Relaxed surfaces of CuAlTe2 (I-42d)

Miller indices refer to the conventional cell with roughly a = 6.0 Å, c = 11.8 Å. A slab's termination, or an adsorbate's site, needn't be the most stable one. Unless it was free, the lattice is the bulk crystal's, which may come from another functional.

A (110) slab (6 Al, 6 Cu and 12 Te atoms), relaxed in r2SCAN+rVV10:
24
Lattice="7.2561 0 0 -2.3456 6.8665 0 0 0 24.8586" pbc="T T F"
Te 3.751 2.685 6.633
Te -1.164 6.097 7.022
Cu 5.779 3.662 7.713
Al 3.305 0.518 7.825
Cu 2.688 3.082 8.919
Te 2.469 5.787 9.22
Al 4.887 6.774 9.221
Te 0.148 2.537 9.258
Te 3.728 2.485 11.241
Cu 1.319 6.775 11.294
Al -1.066 3.384 11.428
Te -1.121 6.004 11.421
Al 2.562 3.384 13.43
Te 2.507 6.004 13.438
Te 0.1 2.485 13.618
Cu -2.309 6.775 13.564
Te 3.776 2.537 15.6
Te -1.159 5.787 15.638
Al 1.259 6.774 15.638
Cu -0.94 3.082 15.939
Al 6.933 0.518 17.033
Cu 2.151 3.662 17.146
Te 2.464 6.097 17.837
Te 0.123 2.685 18.226

A (100) slab (8 Al, 8 Cu and 16 Te atoms), relaxed in r2SCAN+rVV10:
32
Lattice="5.9692 0 0 0 11.8043 0 0 0 26.1983" pbc="T T F"
Te 1.759 7.594 8.252
Cu 5.961 0.096 8.427
Te 4.355 10.111 8.427
Te 1.772 1.726 8.467
Te 4.472 4.402 8.544
Al 0.259 6.03 9.438
Cu 2.771 5.907 9.943
Cu 5.942 8.562 9.881
Al 5.887 2.76 10.021
Al 3.034 11.705 9.951
Te 4.401 7.299 11.548
Te 1.327 10.283 11.451
Te 1.435 4.395 11.578
Te 4.41 1.382 11.69
Al 2.875 8.937 13.015
Cu 3.05 2.974 13.13
Cu 0.065 11.782 13.068
Al 5.859 5.818 13.184
Te 1.425 1.569 14.508
Te 4.419 10.36 14.62
Te 4.312 4.472 14.747
Te 1.416 7.456 14.65
Al 2.902 0.191 16.177
Al 0.05 3.05 16.248
Cu 2.958 6.193 16.318
Cu 5.755 8.849 16.256
Al 3.243 8.725 16.761
Te 4.756 1.225 17.731
Te 1.488 10.353 17.654
Cu 2.977 2.855 17.771
Te 1.37 4.644 17.771
Te 4.744 7.161 17.947

A (110) slab (10 Al, 10 Cu and 20 Te atoms), relaxed in r2SCAN+rVV10 with the first 16 atoms held:
40
Lattice="7.2561 0 0 -2.3456 6.8665 0 0 0 33.3002" pbc="T T F"
Cu 0 0 13.484
Te 0.014 2.556 13.508
Al 2.455 3.433 13.484
Te 2.496 6.027 13.461
Al 3.628 0 15.595
Te 3.669 2.594 15.618
Cu -1.173 3.433 15.595
Te -1.159 5.989 15.572
Al 0 0 17.705
Te 0.041 2.594 17.682
Cu 2.455 3.433 17.705
Te 2.469 5.989 17.729
Cu 3.628 0 19.816
Te 3.642 2.556 19.793
Al -1.173 3.433 19.816
Te -1.132 6.027 19.839
Te 3.668 2.75 6.639
Te -1.21 6.166 6.981
Cu 5.713 3.738 7.663
Al 3.264 0.563 7.809
Cu 2.642 3.149 8.946
Te 0.09 2.61 9.192
Te 2.431 5.856 9.23
Al 4.845 6.853 9.182
Te 3.652 2.548 11.279
Al -1.142 3.459 11.34
Cu 1.299 6.836 11.321
Te -1.151 6.073 11.372
Te 2.477 6.073 21.928
Te 0.024 2.548 22.021
Al 2.486 3.459 21.96
Cu -2.329 6.836 21.98
Te 3.718 2.61 24.108
Te -1.197 5.856 24.07
Al 1.217 6.853 24.118
Cu -0.986 3.149 24.354
Al 6.892 0.563 25.491
Cu 2.085 3.738 25.637
Te 2.418 6.166 26.319
Te 0.04 2.75 26.661
